Relaxed surfaces of Fe2Co (P4/mmm)

Miller indices refer to the conventional cell with roughly a = 2.8 Å, c = 8.6 Å. A slab's termination, or an adsorbate's site, needn't be the most stable one. Unless it was free, the lattice is the bulk crystal's, which may come from another functional.

A (103) slab with N added as an adsorbate (30 Co, 60 Fe and 1 N atoms, net moment 212.7 μB), relaxed in RPBE with the first 54 atoms held:
91
Lattice="8.6165 0 0 0 12.2101 0 0 0 22.2969" pbc="T T F"
Fe 0 2.003 5.821
Fe 2.872 2.003 5.821
Fe 5.744 2.003 5.821
Fe 1.436 4.079 5.802
Fe 4.308 4.079 5.802
Fe 7.18 4.079 5.802
Fe 0 6.143 5.847
Fe 2.872 6.143 5.847
Fe 5.744 6.143 5.847
Fe 0 10.179 5.829
Fe 2.872 10.179 5.829
Fe 5.744 10.179 5.829
Co 1.436 12.198 5.911
Co 4.308 12.198 5.911
Co 7.18 12.198 5.911
Co 1.436 8.156 5.951
Co 4.308 8.156 5.951
Co 7.18 8.156 5.951
Fe 1.436 2.057 7.841
Fe 4.308 2.057 7.841
Fe 7.18 2.057 7.841
Fe 0 4.096 7.839
Fe 2.872 4.096 7.839
Fe 5.744 4.096 7.839
Fe 0 0.002 7.853
Fe 2.872 0.002 7.853
Fe 5.744 0.002 7.853
Co 1.436 6.119 7.866
Co 4.308 6.119 7.866
Co 7.18 6.119 7.866
Fe 0 8.158 7.873
Fe 2.872 8.158 7.873
Fe 5.744 8.158 7.873
Co 1.436 10.183 7.865
Co 4.308 10.183 7.865
Co 7.18 10.183 7.865
Fe 1.436 0.024 9.898
Fe 4.308 0.024 9.898
Fe 7.18 0.024 9.898
Fe 0 2.07 9.896
Fe 2.872 2.07 9.896
Fe 5.744 2.07 9.896
Co 1.436 4.105 9.885
Co 4.308 4.105 9.885
Co 7.18 4.105 9.885
Fe 0 6.129 9.898
Fe 2.872 6.129 9.898
Fe 5.744 6.129 9.898
Co 1.436 8.154 9.912
Co 4.308 8.154 9.912
Co 7.18 8.154 9.912
Fe 0 10.189 9.901
Fe 2.872 10.189 9.901
Fe 5.744 10.189 9.901
Fe 0 0.045 11.941
Fe 2.872 0.045 11.941
Fe 5.744 0.047 11.941
Co 1.436 2.081 11.931
Co 4.31 2.077 11.931
Co 7.179 2.077 11.931
Fe 2.876 4.105 11.925
Fe 5.744 4.099 11.926
Fe 8.613 4.105 11.925
Co 1.436 6.134 11.913
Co 4.31 6.139 11.925
Co 7.179 6.139 11.925
Fe 5.744 8.167 11.949
Fe 0.004 8.163 11.965
Fe 2.869 8.163 11.965
Fe 1.436 10.201 11.953
Fe 4.307 10.202 11.955
Fe 7.182 10.202 11.955
Co 1.436 4.061 13.847
Co 4.307 4.107 13.842
Co 7.182 4.107 13.842
Co 1.436 0.07 13.881
Co 4.308 0.063 13.88
Co 7.181 0.063 13.88
Fe 5.744 6.113 13.928
Fe 2.878 2.075 13.968
Fe 5.744 2.077 13.973
Fe 8.611 2.075 13.968
Fe 2.908 6.131 13.996
Fe 8.58 6.131 13.996
Fe 1.436 8.225 14.012
Fe 4.328 8.189 13.973
Fe 7.16 8.189 13.973
Fe 0.007 10.263 13.974
Fe 2.866 10.263 13.974
Fe 5.744 10.272 13.975
N 1.436 6.663 14.922

A (103) slab (30 Co and 60 Fe atoms, net moment 214.7 μB), relaxed in RPBE with the first 54 atoms held:
90
Lattice="8.6165 0 0 0 12.2101 0 0 0 22.2969" pbc="T T F"
Fe 0 2.003 5.821
Fe 2.872 2.003 5.821
Fe 5.744 2.003 5.821
Fe 1.436 4.079 5.802
Fe 4.308 4.079 5.802
Fe 7.18 4.079 5.802
Fe 0 6.143 5.847
Fe 2.872 6.143 5.847
Fe 5.744 6.143 5.847
Fe 0 10.179 5.829
Fe 2.872 10.179 5.829
Fe 5.744 10.179 5.829
Co 1.436 12.198 5.911
Co 4.308 12.198 5.911
Co 7.18 12.198 5.911
Co 1.436 8.156 5.951
Co 4.308 8.156 5.951
Co 7.18 8.156 5.951
Fe 1.436 2.057 7.841
Fe 4.308 2.057 7.841
Fe 7.18 2.057 7.841
Fe 0 4.096 7.839
Fe 2.872 4.096 7.839
Fe 5.744 4.096 7.839
Fe 0 0.002 7.853
Fe 2.872 0.002 7.853
Fe 5.744 0.002 7.853
Co 1.436 6.119 7.866
Co 4.308 6.119 7.866
Co 7.18 6.119 7.866
Fe 0 8.158 7.873
Fe 2.872 8.158 7.873
Fe 5.744 8.158 7.873
Co 1.436 10.183 7.865
Co 4.308 10.183 7.865
Co 7.18 10.183 7.865
Fe 1.436 0.024 9.898
Fe 4.308 0.024 9.898
Fe 7.18 0.024 9.898
Fe 0 2.07 9.896
Fe 2.872 2.07 9.896
Fe 5.744 2.07 9.896
Co 1.436 4.105 9.885
Co 4.308 4.105 9.885
Co 7.18 4.105 9.885
Fe 0 6.129 9.898
Fe 2.872 6.129 9.898
Fe 5.744 6.129 9.898
Co 1.436 8.154 9.912
Co 4.308 8.154 9.912
Co 7.18 8.154 9.912
Fe 0 10.189 9.901
Fe 2.872 10.189 9.901
Fe 5.744 10.189 9.901
Fe 0 0.046 11.944
Fe 2.872 0.046 11.944
Fe 5.744 0.046 11.944
Co 1.436 2.077 11.932
Co 4.308 2.077 11.932
Co 7.18 2.077 11.932
Fe 0 4.102 11.924
Fe 2.872 4.102 11.924
Fe 5.744 4.102 11.924
Co 1.436 6.141 11.931
Co 4.308 6.141 11.931
Co 7.18 6.141 11.931
Fe 0 8.164 11.959
Fe 2.873 8.165 11.959
Fe 5.744 8.165 11.959
Fe 1.436 10.202 11.955
Fe 4.308 10.202 11.955
Fe 7.181 10.202 11.955
Co 1.436 4.104 13.844
Co 4.308 4.104 13.845
Co 7.181 4.104 13.844
Co 1.436 0.063 13.885
Co 4.308 0.064 13.885
Co 7.181 0.063 13.885
Fe 0 6.116 13.949
Fe 2.872 6.116 13.949
Fe 5.744 6.116 13.949
Fe 0 2.081 13.968
Fe 2.872 2.082 13.969
Fe 5.745 2.082 13.969
Fe 1.437 8.18 13.994
Fe 4.308 8.18 13.995
Fe 7.18 8.18 13.994
Fe 0 10.257 13.978
Fe 2.873 10.258 13.974
Fe 5.744 10.258 13.974
